Relaxed point defects in AgInZnSe3 (C2221)

Each is one defect in a periodic cell, named by the atoms that it adds and removes. Nearby atoms may have rearranged, and its site needn't be the most stable one. Unless it was free, the lattice is the bulk crystal's, which may come from another functional.

One Se vacancy (Ag8In8Se23Zn8, charge +2), loosely relaxed in r2SCAN+rVV10:
47
Lattice="8.844 -2.9666 -5.8854 8.844 -2.9666 5.8854 -8.844 -8.8997 0" pbc="T T T"
Se 5.744 -7.435 -4.473
Se 3.097 -10.374 -4.368
Se 8.83 -4.384 -4.394
In 10.423 -5.92 -3.055
Zn 4.433 -11.92 -2.982
In 1.441 -8.886 -3.039
Zn 4.4 -6.052 -3.01
Ag 7.239 -8.852 -2.903
Ag 7.203 -3.169 -2.721
Se 5.778 -10.48 -1.508
Se -0.017 -10.394 -1.5
Se 3.028 -7.458 -1.506
Se 8.903 -7.403 -1.519
Se 11.94 -4.469 -1.51
Se -0.051 -4.379 -1.52
Se 3.091 -1.51 -1.504
Se -3.16 -7.438 -1.442
Se 5.569 -4.63 -1.338
Zn 4.012 -9.345 -0.386
In 7.802 -5.389 -0.435
Ag 10.599 -8.856 -0.132
Ag 1.481 -5.918 -0.054
In 7.315 -11.917 0.03
Ag 1.647 -11.801 -0.007
Ag -7.212 -8.921 0.025
In -1.541 -8.897 -0.022
Zn -4.45 -5.962 0.037
In -1.528 -2.942 0.044
Zn 4.381 -2.933 0.016
Zn 13.255 -5.859 0.068
Se 8.892 -10.291 1.306
Se -3.117 -10.384 1.397
Se 5.821 -13.403 1.535
Se -0.06 -7.371 1.457
Se 11.967 -7.406 1.505
Se 3.111 -4.516 1.451
Se 3.145 -10.365 1.571
Se 8.855 -4.281 1.565
In 1.448 -8.884 2.884
In 10.384 -5.928 2.905
Zn 4.481 -11.943 2.955
Ag 7.212 -2.802 3.014
Ag 7.575 -9.274 3.222
Zn 4.1 -5.552 3.378
Se 3.156 -7.513 4.306
Se 0.053 -10.389 4.449
Se 5.786 -4.347 4.519

One Se vacancy (Ag8In8Se23Zn8, charge -2), relaxed in r2SCAN+rVV10:
47
Lattice="8.844 -2.9666 -5.8854 8.844 -2.9666 5.8854 -8.844 -8.8997 0" pbc="T T T"
Se 5.765 -7.455 -4.467
Se 3.072 -10.282 -4.421
Se 8.849 -4.557 -4.404
In 1.524 -8.248 -3.303
Zn 4.374 -11.843 -3.066
In 10.349 -6.051 -2.866
Zn 4.496 -5.928 -2.914
Ag 7.363 -2.833 -2.946
Ag 7.231 -8.925 -2.816
Se 0.177 -10.115 -1.706
Se -0.121 -4.582 -1.699
Se -2.985 -7.37 -1.615
Se 5.592 -10.446 -1.494
Se 11.934 -4.486 -1.543
Se 3.052 -1.509 -1.46
Se 3.212 -7.351 -1.407
Se 5.855 -4.437 -1.446
Se 8.906 -7.576 -1.269
Ag 1.544 -11.761 -0.138
In -1.464 -8.896 -0.125
Zn -4.43 -5.995 -0.089
Ag 1.493 -5.889 -0.077
In -1.503 -3.059 -0.061
Zn 4.416 -8.914 0.008
Ag -7.335 -8.825 0.017
Zn 13.225 -5.966 0.025
Zn 4.426 -2.994 -0.002
In 7.306 -5.983 0.094
In 7.307 -11.381 0.357
Ag 10.049 -9.393 0.553
Se 5.695 -13.371 1.403
Se -3.054 -10.359 1.371
Se 3.049 -10.374 1.548
Se 11.909 -7.507 1.461
Se -0.025 -7.406 1.48
Se 3.103 -4.495 1.497
Se 8.873 -4.385 1.461
Se 5.828 -7.538 1.565
Ag 7.813 -9.538 2.331
Zn 4.45 -11.93 2.935
In 10.388 -5.97 2.913
In 1.454 -8.93 3.027
Zn 4.436 -6.008 2.974
Ag 7.313 -2.872 3.035
Se 5.755 -4.48 4.429
Se 2.99 -7.373 4.479
Se -0.138 -10.197 4.6

One Se vacancy (Ag8In8Se23Zn8, charge +1, atomic moments summing to 0.7 μB), relaxed in r2SCAN+rVV10:
47
Lattice="8.844 -2.9666 -5.8854 8.844 -2.9666 5.8854 -8.844 -8.8997 0" pbc="T T T"
Se 5.709 -7.403 -4.474
Se 3.088 -10.378 -4.366
Se 8.809 -4.404 -4.4
In 10.383 -6.005 -3.056
Zn 4.428 -11.93 -2.982
In 1.451 -8.862 -3.031
Zn 4.428 -5.943 -2.986
Ag 7.221 -8.798 -2.912
Ag 7.08 -3.173 -2.765
Se 5.777 -10.47 -1.518
Se -0.033 -10.38 -1.547
Se 3.057 -7.463 -1.522
Se 8.907 -7.455 -1.495
Se -3.148 -7.429 -1.451
Se 11.92 -4.48 -1.535
Se 3.113 -1.496 -1.473
Se 0.017 -4.431 -1.437
Se 5.582 -4.726 -1.245
In 8.193 -5.001 -0.74
Zn 4.013 -9.343 -0.385
Ag 10.64 -8.885 -0.196
Zn 4.439 -2.967 -0.054
Ag 1.506 -11.931 0.027
In 7.314 -11.886 0.043
Ag -7.244 -8.931 0.036
In -1.532 -8.911 -0.035
Ag 1.546 -5.992 0.022
In -1.522 -2.959 0.022
Zn -4.438 -5.976 0.052
Zn 13.213 -5.848 0.069
Se 8.907 -10.267 1.307
Se -3.122 -10.381 1.382
Se 5.784 -13.368 1.518
Se 3.078 -10.416 1.518
Se -0.086 -7.388 1.478
Se 11.93 -7.401 1.499
Se 3.149 -4.507 1.454
Se 8.78 -4.367 1.73
In 1.439 -8.903 2.878
Zn 4.447 -11.917 2.96
In 10.387 -5.918 2.955
Ag 7.174 -2.778 3.041
Ag 7.607 -9.253 3.243
Zn 4.076 -5.543 3.399
Se 3.196 -7.565 4.268
Se 0.039 -10.372 4.473
Se 5.765 -4.346 4.544

One Se vacancy (Ag8In8Se23Zn8, charge -1, atomic moments summing to 0.7 μB), relaxed in r2SCAN+rVV10:
47
Lattice="8.844 -2.9666 -5.8854 8.844 -2.9666 5.8854 -8.844 -8.8997 0" pbc="T T T"
Se 5.767 -7.45 -4.471
Se 3.077 -10.265 -4.416
Se 8.858 -4.583 -4.404
In 1.455 -8.361 -3.269
Zn 4.391 -11.819 -3.013
Ag 7.356 -2.879 -2.963
In 10.366 -6.062 -2.859
Zn 4.495 -5.908 -2.937
Ag 7.254 -8.888 -2.838
Se 0.148 -10.153 -1.691
Se -0.108 -4.596 -1.716
Se -2.973 -7.362 -1.629
Se 3.155 -7.348 -1.48
Se 11.942 -4.474 -1.533
Se 3.056 -1.509 -1.477
Se 5.645 -10.394 -1.443
Se 5.84 -4.443 -1.441
Se 8.914 -7.575 -1.251
Ag 1.55 -11.773 -0.117
In -1.473 -8.886 -0.111
Zn -4.416 -5.974 -0.096
Ag 1.504 -5.875 -0.064
In -1.495 -3.071 -0.072
Zn 4.366 -8.885 0.006
Zn 13.255 -5.946 0.009
Zn 4.422 -2.986 0
Ag -7.315 -8.858 0.05
In 7.303 -5.978 0.095
In 7.37 -11.444 0.29
Ag 9.989 -9.428 0.553
Se 5.739 -13.325 1.411
Se -3.079 -10.328 1.381
Se 11.901 -7.508 1.433
Se 3.04 -10.363 1.548
Se -0.023 -7.395 1.475
Se 3.12 -4.502 1.502
Se 8.857 -4.371 1.466
Se 5.816 -7.559 1.553
Ag 7.811 -9.544 2.344
Zn 4.443 -11.911 2.94
In 10.385 -5.964 2.896
In 1.455 -8.907 3.02
Zn 4.438 -6.011 2.991
Ag 7.288 -2.855 3.017
Se 5.768 -4.479 4.428
Se 2.974 -7.368 4.506
Se -0.115 -10.22 4.605

One In vacancy (Ag8In7Se24Zn8, charge -3), loosely relaxed in r2SCAN+rVV10:
47
Lattice="8.844 -2.9666 -5.8854 8.844 -2.9666 5.8854 -8.844 -8.8997 0" pbc="T T T"
Se 5.73 -7.444 -4.455
Se 3.135 -10.337 -4.365
Se 8.829 -4.441 -4.403
Zn 4.541 -11.978 -3.069
Ag 7.377 -9.045 -3.063
In 1.441 -9.045 -2.868
Zn 4.453 -5.968 -2.927
In 10.383 -5.934 -2.93
Ag 7.377 -2.852 -2.815
Se 5.735 -10.403 -1.46
Se 3.065 -7.423 -1.516
Se 8.802 -7.426 -1.496
Se 0.01 -4.511 -1.491
Se 11.963 -4.448 -1.505
Se 3.135 -1.496 -1.526
Se 5.73 -4.439 -1.447
Se -0.137 -10.173 -1.314
Se -2.989 -7.593 -1.261
Ag 1.513 -11.753 -0.146
Zn -4.385 -6.026 -0.148
In 7.338 -11.864 -0.007
Ag -7.197 -8.907 0.032
Zn 4.364 -8.91 -0.022
Ag 10.423 -8.895 0.006
In 7.322 -5.888 0.005
Zn 13.279 -5.916 -0.001
In -1.505 -3.025 0.013
Zn 4.48 -2.867 0.121
Ag 1.48 -6.069 0.176
Se -2.966 -10.22 1.257
Se -0.187 -7.668 1.28
Se 5.757 -7.413 1.43
Se 5.75 -13.329 1.457
Se 3.084 -10.366 1.506
Se 8.85 -10.373 1.488
Se 11.959 -7.395 1.504
Se 3.09 -4.449 1.483
Se 8.858 -4.398 1.475
In 1.427 -8.78 2.831
Zn 4.432 -5.937 2.94
Ag 7.139 -2.826 2.889
Zn 4.522 -11.702 3.018
Ag 7.11 -9.024 3.031
In 10.363 -5.91 2.968
Se 0.038 -10.396 4.417
Se 3.088 -7.425 4.36
Se 5.779 -4.472 4.441

One In vacancy (Ag8In7Se24Zn8, charge -2, atomic moments summing to 0.7 μB), relaxed in r2SCAN+rVV10:
47
Lattice="8.844 -2.9666 -5.8854 8.844 -2.9666 5.8854 -8.844 -8.8997 0" pbc="T T T"
Se 5.721 -7.428 -4.481
Se 8.836 -4.4 -4.367
Se 3.104 -10.324 -4.35
Zn 4.524 -11.941 -3.061
Ag 7.363 -9.049 -3.143
Zn 4.459 -5.957 -2.933
In 10.386 -5.929 -2.919
In 1.465 -8.981 -2.841
Ag 7.343 -2.853 -2.78
Se 5.768 -10.4 -1.481
Se 8.803 -7.469 -1.536
Se 3.085 -7.399 -1.482
Se 11.976 -4.436 -1.502
Se 3.113 -1.498 -1.527
Se 0.012 -4.487 -1.44
Se 5.732 -4.455 -1.417
Se -0.137 -10.145 -1.265
Se -3.028 -7.6 -1.238
Ag 1.522 -11.748 -0.174
Zn -4.424 -6.013 -0.136
In 7.357 -11.861 -0.011
Ag -7.209 -8.897 0.023
Zn 4.398 -8.918 -0.021
Ag 10.419 -8.9 0.008
In 7.324 -5.947 0.002
Zn 13.285 -5.912 0.015
In -1.514 -2.964 0.02
Zn 4.454 -2.871 0.098
Ag 1.474 -6.072 0.223
Se -0.185 -7.737 1.213
Se -3.008 -10.211 1.251
Se 8.865 -4.426 1.438
Se 5.774 -13.319 1.466
Se 3.11 -10.401 1.486
Se 8.844 -10.368 1.509
Se 5.767 -7.447 1.465
Se 11.96 -7.4 1.5
Se 3.091 -4.444 1.485
In 1.452 -8.827 2.801
Ag 7.177 -2.829 2.828
Zn 4.433 -5.937 2.943
Zn 4.513 -11.748 3.028
In 10.354 -5.925 2.961
Ag 7.153 -9.026 3.095
Se 3.063 -7.432 4.337
Se 0.033 -10.393 4.392
Se 5.778 -4.435 4.415

One interstitial Se atom (Ag8In8Se25Zn8, charge -2), loosely relaxed in r2SCAN+rVV10:
49
Lattice="8.844 -2.9666 -5.8854 8.844 -2.9666 5.8854 -8.844 -8.8997 0" pbc="T T T"
Se 8.96 -4.473 -4.66
Se 5.653 -7.254 -4.404
Se 2.871 -10.252 -4.163
Ag 7.139 -3.359 -3.269
Zn 4.35 -11.825 -2.965
In 10.287 -5.989 -3.044
Ag 7.018 -8.677 -2.758
Zn 4.398 -5.842 -2.845
In 1.127 -8.943 -2.599
Se -1.376 -9.91 -2.138
Se 0.048 -4.513 -1.551
Se 11.861 -4.531 -1.624
Se 5.701 -10.449 -1.453
Se 3.087 -7.411 -1.528
Se 3.338 -1.455 -1.535
Se 8.838 -7.357 -1.409
Se 5.776 -4.446 -1.351
Se -3.106 -7.156 -0.97
Zn 13.18 -6.097 -0.279
In 7.367 -11.947 -0.073
Ag -7.02 -8.792 -0.11
In -1.517 -3.061 -0.077
Se 1.057 -9.865 0.017
Zn 4.322 -9.001 -0.009
Ag 10.435 -8.916 0.023
Ag 1.586 -5.977 0.045
In 7.359 -5.894 0.112
Zn 4.473 -2.889 0.07
Zn -4.684 -5.781 0.184
In -1.357 -8.739 0.26
Ag 2.14 -12.201 0.44
Se 5.714 -13.593 1.057
Se 8.794 -10.335 1.42
Se 5.744 -7.466 1.387
Se -3.081 -10.284 1.525
Se 11.945 -7.38 1.489
Se 3.149 -4.43 1.482
Se 8.885 -4.403 1.574
Se 3.703 -10.561 1.829
Se -0.026 -7.04 1.803
In 1.648 -8.969 2.587
Zn 4.414 -6.059 2.882
Ag 7.127 -9.02 3.008
In 10.472 -5.869 3.016
Ag 7.26 -2.882 3.04
Zn 5.235 -11.935 3.172
Se 0.166 -10.342 4.305
Se 3.009 -7.436 4.315
Se 5.763 -4.605 4.296

One interstitial Se atom (Ag8In8Se25Zn8, charge -1, atomic moments summing to 0.7 μB), relaxed in r2SCAN+rVV10:
49
Lattice="8.844 -2.9666 -5.8854 8.844 -2.9666 5.8854 -8.844 -8.8997 0" pbc="T T T"
Se 8.97 -4.47 -4.634
Se 5.669 -7.323 -4.44
Se 2.948 -10.283 -4.206
Ag 7.102 -3.395 -3.285
In 10.323 -5.954 -3.004
Zn 4.403 -11.819 -2.937
Zn 4.436 -5.902 -2.862
Ag 7.073 -8.684 -2.765
In 1.235 -8.961 -2.676
Se -1.258 -9.967 -2.198
Se 11.937 -4.528 -1.582
Se 3.1 -7.422 -1.519
Se 0.051 -4.543 -1.499
Se 3.283 -1.475 -1.516
Se 5.725 -10.414 -1.424
Se 8.86 -7.356 -1.41
Se 5.761 -4.467 -1.361
Se -3.146 -7.227 -1.14
Zn 13.193 -6.075 -0.153
Se 0.947 -9.994 -0.143
Ag -7.055 -8.786 -0.1
In -1.504 -3.059 -0.053
In 7.414 -11.85 -0.043
Zn 4.363 -8.932 -0.002
Ag 10.475 -8.881 0.014
Ag 1.64 -5.985 0.064
In 7.367 -5.893 0.101
Zn -4.666 -5.817 0.105
Zn 4.462 -2.915 0.066
In -1.437 -8.737 0.201
Ag 2.085 -12.252 0.444
Se 5.724 -13.452 1.161
Se 8.861 -10.293 1.45
Se 5.75 -7.43 1.42
Se -3.086 -10.295 1.505
Se 11.966 -7.392 1.53
Se 3.151 -4.424 1.507
Se 8.862 -4.42 1.616
Se -0.054 -7.092 1.713
Se 3.515 -10.457 1.76
In 1.567 -8.92 2.668
Zn 4.433 -6.002 2.923
Ag 7.173 -8.976 2.982
In 10.438 -5.917 3.028
Ag 7.238 -2.873 3.043
Zn 5.036 -12 3.142
Se 0.122 -10.339 4.342
Se 3.013 -7.414 4.313
Se 5.769 -4.553 4.375

One interstitial Ag atom (Ag9In8Se24Zn8, charge +1), relaxed in r2SCAN+rVV10:
49
Lattice="8.844 -2.9666 -5.8854 8.844 -2.9666 5.8854 -8.844 -8.8997 0" pbc="T T T"
Se 5.761 -7.378 -4.48
Se 3.147 -10.371 -4.394
Se 8.882 -4.426 -4.436
In 1.523 -8.882 -3.065
Zn 4.546 -5.819 -3.024
Ag 7.149 -3.123 -3.032
Zn 4.444 -11.878 -2.932
In 10.369 -5.922 -2.933
Ag 7.153 -8.722 -2.788
Se -0.098 -10.412 -1.583
Se 3.183 -7.405 -1.605
Se 0.05 -4.481 -1.458
Se 11.928 -4.423 -1.498
Se 3.106 -1.499 -1.48
Se 5.741 -10.408 -1.436
Se -3.099 -7.418 -1.446
Se 8.905 -7.428 -1.423
Se 5.739 -4.468 -1.374
In 7.335 -11.854 0.013
Ag 1.63 -11.747 0.008
Ag -7.22 -8.867 0.008
In -1.608 -8.915 0.029
Ag 1.502 -8.886 -0.004
Zn 4.48 -8.866 -0.006
Ag 1.601 -6.02 0.038
Zn -4.426 -5.924 -0.003
In 7.382 -5.918 0.029
Zn 13.239 -5.904 -0.038
In -1.476 -2.957 -0.026
Zn 4.363 -2.975 0.029
Ag 10.495 -8.917 0.058
Se 5.751 -13.346 1.418
Se 5.767 -7.376 1.444
Se -3.127 -10.41 1.469
Se 8.817 -10.311 1.465
Se 11.972 -7.354 1.493
Se 3.079 -4.452 1.511
Se 8.904 -4.391 1.46
Se 3.195 -10.33 1.612
Se -0.104 -7.381 1.601
Zn 4.468 -5.898 2.929
Ag 7.259 -3.011 2.936
Zn 4.524 -11.967 3.009
Ag 7.242 -8.849 2.986
In 10.375 -5.922 2.95
In 1.527 -8.884 3.099
Se -0.028 -10.428 4.437
Se 3.153 -7.385 4.404
Se 5.748 -4.457 4.453

One interstitial In atom (Ag8In9Se24Zn8, charge +3), relaxed in r2SCAN+rVV10:
49
Lattice="8.844 -2.9666 -5.8854 8.844 -2.9666 5.8854 -8.844 -8.8997 0" pbc="T T T"
Se 3.193 -10.405 -4.454
Se 5.774 -7.379 -4.446
Se 8.871 -4.396 -4.396
In 1.533 -8.867 -3.306
Zn 4.637 -5.708 -3.08
Ag 7.156 -3.091 -2.985
Zn 4.416 -11.905 -2.916
In 10.361 -5.914 -2.932
Ag 7.203 -8.7 -2.792
Se -0.044 -10.287 -1.552
Se 3.142 -7.497 -1.608
Se 5.799 -10.439 -1.508
Se -3.157 -7.393 -1.522
Se 11.92 -4.428 -1.481
Se 3.056 -1.511 -1.458
Se 8.943 -7.446 -1.423
Se 0.023 -4.472 -1.443
Se 5.747 -4.456 -1.348
Zn 4.705 -8.859 -0.056
In 7.316 -11.881 0.015
Ag 1.651 -11.789 0.048
Ag -7.256 -8.866 0.017
In -1.81 -8.921 0.021
In 1.564 -8.877 0.001
Ag 1.592 -5.969 0.015
Zn -4.403 -5.89 -0.003
In 7.438 -5.908 -0.003
Zn 13.217 -5.92 -0.027
Zn 4.308 -3.003 0.024
In -1.47 -2.931 0.004
Ag 10.505 -8.935 0.073
Se 5.742 -13.358 1.431
Se 8.755 -10.268 1.424
Se 5.812 -7.336 1.429
Se -3.185 -10.462 1.492
Se 11.948 -7.358 1.503
Se 3.059 -4.467 1.522
Se 8.899 -4.377 1.472
Se 3.176 -10.209 1.591
Se -0.069 -7.512 1.56
Zn 4.49 -5.875 2.906
Ag 7.205 -3.069 2.927
Ag 7.235 -8.815 2.994
In 10.349 -5.93 2.953
Zn 4.532 -12.08 3.06
In 1.534 -8.902 3.333
Se -0.091 -10.495 4.442
Se 3.198 -7.34 4.425
Se 5.728 -4.469 4.48

One interstitial In atom (Ag8In9Se24Zn8, charge +1), loosely relaxed in r2SCAN+rVV10:
49
Lattice="8.844 -2.9666 -5.8854 8.844 -2.9666 5.8854 -8.844 -8.8997 0" pbc="T T T"
Se 5.693 -7.426 -4.502
In -0.016 -10.775 -4.449
Se 3.121 -10.34 -4.379
Se 8.844 -4.644 -4.415
Zn 4.413 -11.9 -2.981
Ag 7.219 -8.825 -2.952
Zn 4.434 -5.935 -3.021
In 1.488 -8.747 -2.907
In 10.412 -6.035 -2.865
Ag 7.048 -2.938 -2.675
Se 3.201 -1.614 -1.639
Se 5.663 -10.342 -1.533
Se 3.119 -7.374 -1.513
Se 0.008 -4.506 -1.507
Se 11.949 -4.466 -1.516
Se -3.133 -7.478 -1.429
Se 8.85 -7.492 -1.44
Se 5.671 -4.577 -1.377
Se 0.015 -10.347 -1.331
In 7.301 -11.679 -0.106
Ag -7.01 -9.066 -0.125
Zn -4.466 -5.954 -0.063
In -1.572 -3.049 -0.086
Ag 1.62 -11.929 0.031
Ag 10.529 -8.958 -0.021
Zn 4.381 -8.882 -0.021
In 7.356 -5.979 0.02
Ag 1.613 -5.906 0.006
Zn 13.241 -5.94 -0.022
Zn 4.395 -2.994 0.021
In -1.563 -8.872 0.095
Se 5.719 -13.294 1.366
Se 5.731 -7.427 1.414
Se -3.134 -10.407 1.451
Se 3.116 -10.366 1.456
Se 8.798 -10.192 1.462
Se 11.954 -7.4 1.464
Se -0.027 -7.311 1.458
Se 3.121 -4.463 1.513
Se 8.819 -4.425 1.47
In 1.539 -8.843 2.827
Zn 4.447 -11.838 2.894
In 10.325 -5.971 2.887
Zn 4.475 -5.949 2.92
Ag 7.144 -8.886 3.012
Ag 7.251 -2.963 2.975
Se 0.025 -10.332 4.317
Se 3.124 -7.445 4.317
Se 5.734 -4.466 4.429

One interstitial In atom (Ag8In9Se24Zn8, charge +2, atomic moments summing to 0.7 μB), relaxed in r2SCAN+rVV10:
49
Lattice="8.844 -2.9666 -5.8854 8.844 -2.9666 5.8854 -8.844 -8.8997 0" pbc="T T T"
In -0.001 -10.676 -4.476
Se 5.717 -7.435 -4.477
Se 3.043 -10.334 -4.409
Se 8.81 -4.61 -4.407
Zn 4.385 -11.905 -3.025
Ag 7.301 -8.836 -2.97
Zn 4.483 -5.887 -3.026
In 10.415 -6.013 -2.856
In 1.634 -8.707 -2.803
Ag 7.106 -2.996 -2.782
Se 5.587 -10.266 -1.607
Se 3.214 -1.582 -1.628
Se 0.013 -4.501 -1.508
Se 11.964 -4.454 -1.513
Se 0.059 -10.363 -1.436
Se 8.859 -7.476 -1.425
Se -3.115 -7.438 -1.436
Se 3.174 -7.264 -1.438
Se 5.702 -4.523 -1.375
In 7.156 -11.663 -0.224
Ag -7.106 -9.166 -0.09
Zn -4.463 -5.915 -0.063
In -1.591 -3.053 -0.11
Ag 1.608 -11.924 0.018
In -1.559 -8.897 0.029
Zn 4.387 -8.847 0.028
In 7.357 -5.957 0.029
Zn 13.23 -5.966 -0.03
Zn 4.387 -2.986 0.036
Ag 10.443 -8.975 0.052
Ag 1.519 -5.918 0.076
Se 5.755 -13.305 1.349
Se -3.115 -10.398 1.439
Se 8.796 -10.41 1.448
Se 5.768 -7.429 1.449
Se 3.114 -10.38 1.462
Se -0.021 -7.431 1.49
Se 11.942 -7.407 1.465
Se 3.097 -4.454 1.505
Se 8.834 -4.412 1.478
Zn 4.476 -11.819 2.906
In 1.57 -8.894 2.911
In 10.342 -5.955 2.899
Zn 4.453 -5.949 2.904
Ag 7.247 -8.938 2.954
Ag 7.231 -2.984 2.96
Se -0.041 -10.365 4.389
Se 3.1 -7.41 4.352
Se 5.716 -4.471 4.418

Se in place of one Ag atom (Ag7In8Se25Zn8, charge +3), relaxed in r2SCAN+rVV10:
48
Lattice="8.844 -2.9666 -5.8854 8.844 -2.9666 5.8854 -8.844 -8.8997 0" pbc="T T T"
Se 3.102 -10.374 -4.366
Se 5.749 -7.409 -4.418
Se 8.861 -4.398 -4.385
Zn 4.416 -5.93 -2.951
Zn 4.511 -11.976 -2.915
Ag 7.259 -8.903 -2.915
In 1.396 -8.838 -2.924
In 10.481 -5.982 -2.912
Ag 7.241 -2.919 -2.934
Se 3.109 -7.485 -1.561
Se 0.022 -10.433 -1.463
Se 5.743 -10.422 -1.483
Se 8.833 -7.375 -1.525
Se 5.743 -4.448 -1.491
Se 11.954 -4.443 -1.489
Se 3.107 -1.512 -1.527
Se -3.066 -7.435 -1.419
Se 0.013 -4.525 -1.41
Zn -4.371 -5.877 -0.075
In -1.575 -3.008 -0.07
Ag 1.609 -11.88 0.03
Se -7.237 -8.893 -0.021
In -1.471 -8.913 0.005
Zn 4.422 -8.906 -0.033
Ag 10.443 -8.82 -0.029
Ag 1.626 -6.035 0.024
In 7.312 -5.914 -0.013
Zn 13.205 -5.931 0.008
In 7.256 -11.835 0.082
Zn 4.475 -3.028 0.061
Se -3.056 -10.393 1.436
Se 8.838 -10.306 1.406
Se 5.749 -7.418 1.401
Se 5.69 -13.35 1.462
Se 3.132 -10.375 1.47
Se 0.003 -7.43 1.523
Se 11.925 -7.363 1.538
Se 3.119 -4.481 1.463
Se 8.822 -4.4 1.458
Zn 4.498 -11.766 2.919
Ag 7.237 -8.879 2.945
In 1.643 -8.85 2.899
Zn 4.478 -5.954 2.909
In 10.226 -5.988 2.906
Ag 7.218 -3.009 2.975
Se 0.003 -10.418 4.38
Se 3.121 -7.383 4.402
Se 5.696 -4.456 4.461

Se in place of one Ag atom (Ag7In8Se25Zn8, charge +1), relaxed in r2SCAN+rVV10:
48
Lattice="8.844 -2.9666 -5.8854 8.844 -2.9666 5.8854 -8.844 -8.8997 0" pbc="T T T"
Se 8.965 -4.417 -4.522
Se 5.745 -7.399 -4.393
Se 3.22 -10.281 -4.326
Ag 7.271 -3.18 -3.031
Zn 4.452 -12.001 -2.878
In 1.413 -8.917 -2.899
Ag 7.257 -8.94 -2.928
In 10.27 -5.953 -2.939
Zn 4.42 -5.942 -2.911
Se -0.089 -10.476 -1.513
Se 5.724 -10.441 -1.452
Se 3.077 -7.482 -1.528
Se 11.883 -4.499 -1.488
Se 3.18 -1.513 -1.536
Se 8.81 -7.467 -1.433
Se -3.073 -7.437 -1.425
Se -0.072 -4.502 -1.449
Se 5.709 -4.464 -1.409
Se -6.771 -8.342 -0.461
Zn -4.349 -5.841 -0.063
Ag 1.586 -11.816 -0.01
In -1.497 -8.92 0.01
Zn 4.398 -8.916 -0.019
Ag 1.624 -5.916 -0.035
In 7.303 -5.943 0.02
Zn 13.199 -5.925 0.016
In 7.284 -11.875 0.053
Ag 10.498 -8.816 0.052
In -1.508 -2.956 0.091
Zn 4.409 -3.029 0.113
Se 8.872 -10.372 1.418
Se 0.014 -7.385 1.434
Se 5.715 -7.425 1.435
Se 5.758 -13.395 1.46
Se -3.078 -10.397 1.465
Se 3.124 -10.38 1.496
Se 3.071 -4.462 1.548
Se 8.848 -4.416 1.455
Se 11.94 -7.344 1.602
Zn 4.525 -11.828 2.9
Ag 7.245 -8.937 2.898
In 1.575 -8.846 2.894
Zn 4.445 -5.943 2.949
In 10.247 -5.948 2.993
Ag 7.165 -3.118 2.965
Se -0.072 -10.364 4.286
Se 3.089 -7.395 4.401
Se 5.69 -4.509 4.528

Se in place of one Ag atom (Ag7In8Se25Zn8, charge +2, atomic moments summing to 0.7 μB), relaxed in r2SCAN+rVV10:
48
Lattice="8.844 -2.9666 -5.8854 8.844 -2.9666 5.8854 -8.844 -8.8997 0" pbc="T T T"
Se 5.769 -7.393 -4.409
Se 8.876 -4.367 -4.431
Se 3.181 -10.317 -4.33
In 10.368 -5.948 -2.967
Ag 7.226 -2.99 -2.965
Zn 4.492 -12.014 -2.88
In 1.409 -8.866 -2.911
Ag 7.247 -8.926 -2.911
Zn 4.423 -5.942 -2.936
Se -0.016 -10.45 -1.479
Se 5.72 -10.433 -1.463
Se 3.099 -7.479 -1.54
Se 8.837 -7.425 -1.498
Se 5.747 -4.478 -1.452
Se 11.91 -4.484 -1.493
Se 3.174 -1.56 -1.536
Se -3.082 -7.446 -1.42
Se -0.037 -4.505 -1.435
Se -6.896 -8.535 -0.31
Zn -4.344 -5.849 -0.058
Ag 1.604 -11.865 0.019
In -1.486 -8.918 0.008
Zn 4.392 -8.925 -0.013
Ag 10.469 -8.822 0.003
Ag 1.618 -5.971 -0.02
In 7.326 -5.95 0.008
Zn 13.196 -5.943 0.001
In -1.514 -2.95 0.016
In 7.268 -11.838 0.073
Zn 4.465 -3.058 0.087
Se 5.705 -13.358 1.441
Se -3.063 -10.403 1.446
Se 8.851 -10.324 1.425
Se 5.722 -7.424 1.416
Se 3.107 -10.38 1.504
Se 0 -7.393 1.468
Se 3.096 -4.482 1.502
Se 8.836 -4.416 1.462
Se 11.934 -7.366 1.564
Zn 4.493 -11.814 2.917
In 1.564 -8.853 2.902
Ag 7.22 -8.904 2.932
Zn 4.45 -5.965 2.941
In 10.249 -5.976 2.947
Ag 7.187 -3.074 2.97
Se -0.066 -10.382 4.349
Se 3.094 -7.413 4.404
Se 5.69 -4.493 4.49

Ag in place of one Se atom (Ag9In8Se23Zn8, charge +1), relaxed in r2SCAN+rVV10:
48
Lattice="8.844 -2.9666 -5.8854 8.844 -2.9666 5.8854 -8.844 -8.8997 0" pbc="T T T"
Se 5.743 -7.442 -4.477
Se 3.101 -10.373 -4.366
Se 8.851 -4.493 -4.405
In 1.402 -8.825 -3.103
Ag 7.18 -8.982 -2.969
Zn 4.445 -11.898 -2.933
Zn 4.476 -5.996 -2.923
In 10.355 -5.992 -2.92
Ag 7.268 -2.984 -2.944
Se 3.069 -7.471 -1.576
Se 0.043 -10.391 -1.531
Se -3.09 -7.492 -1.463
Se 8.753 -7.49 -1.456
Se 0.09 -4.519 -1.485
Se 11.951 -4.504 -1.51
Se 3.103 -1.491 -1.492
Se 5.756 -10.452 -1.399
Se 5.738 -4.474 -1.45
Ag 10.699 -8.604 -0.238
Zn 4.345 -8.965 -0.066
Ag 1.632 -11.862 -0.03
Ag -7.249 -8.918 0.048
In -1.483 -8.948 -0.008
Zn -4.43 -5.999 0.002
Ag 1.671 -6.015 0.04
In 7.326 -5.881 0.029
Zn 13.297 -5.937 -0.022
In -1.492 -3.017 -0.006
Zn 4.397 -2.985 -0.008
In 7.421 -11.806 0.119
Se 5.775 -13.342 1.432
Se -3.109 -10.381 1.419
Ag 8.832 -9.854 1.436
Se 5.699 -7.429 1.355
Se 3.094 -10.378 1.516
Se -0.002 -7.416 1.467
Se 3.118 -4.466 1.519
Se 8.845 -4.37 1.474
Se 12.007 -7.381 1.564
Zn 4.437 -11.913 2.913
In 1.477 -8.94 2.949
Zn 4.44 -5.975 2.95
In 10.37 -5.883 2.928
Ag 7.218 -2.939 2.985
Ag 7.019 -8.626 3.166
Se 3.098 -7.492 4.39
Se 5.757 -4.515 4.442
Se -0.021 -10.402 4.475
